Relaxed crystal structures

ZnMn2O3 (Cc), relaxed in r2SCAN:
{"group": "Cc", "cell": {"a": 9.908, "b": 5.692, "c": 6.2, "beta": 120.41}, "sites": [["Zn", "4a", 0, 0.0783, 0], ["Mn", "4a", 0.3329, 0.0762, 0.0025], ["Mn", "4a", 0.6687, 0.0805, -0.0036], ["O", "4a", 0.1212, 0.0815, 0.3704], ["O", "4a", 0.4627, 0.0927, 0.3844], ["O", "4a", 0.7995, 0.0848, 0.379]]}

ZnCo2O3 (Cc), relaxed in r2SCAN:
{"group": "Cc", "cell": {"a": 9.659, "b": 5.586, "c": 6.103, "beta": 121.5}, "sites": [["Zn", "4a", 0, 0.0831, 0], ["Co", "4a", 0.3328, 0.0838, -0.0041], ["Co", "4a", 0.6652, 0.0816, -0.0027], ["O", "4a", 0.1269, 0.0843, 0.3793], ["O", "4a", 0.4599, 0.0844, 0.3775], ["O", "4a", 0.7935, 0.0841, 0.3792]]}

Cu2BeO3 (Cmc21), relaxed in r2SCAN:
{"group": "Cmc2_1", "cell": {"a": 8.769, "b": 5.486, "c": 4.727}, "sites": [["Cu", "8b", 0.148, 0.346, 0], ["Be", "4a", 0, 0.1483, 0.5133], ["O", "8b", 0.1521, 0.3056, 0.417], ["O", "4a", 0, 0.113, 0.8574]]}

Cu2BeO3 (P-4m2), relaxed in r2SCAN:
{"group": "P-4m2", "cell": {"a": 2.823, "c": 14.071}, "sites": [["Cu", "2g", 0, 0.5, 0.0925], ["Cu", "2g", 0, 0.5, 0.7209], ["Be", "2g", 0, 0.5, 0.4358], ["O", "1a", 0, 0, 0], ["O", "2e", 0, 0, 0.1859], ["O", "2e", 0, 0, 0.373], ["O", "1c", 0.5, 0.5, 0.5]]}
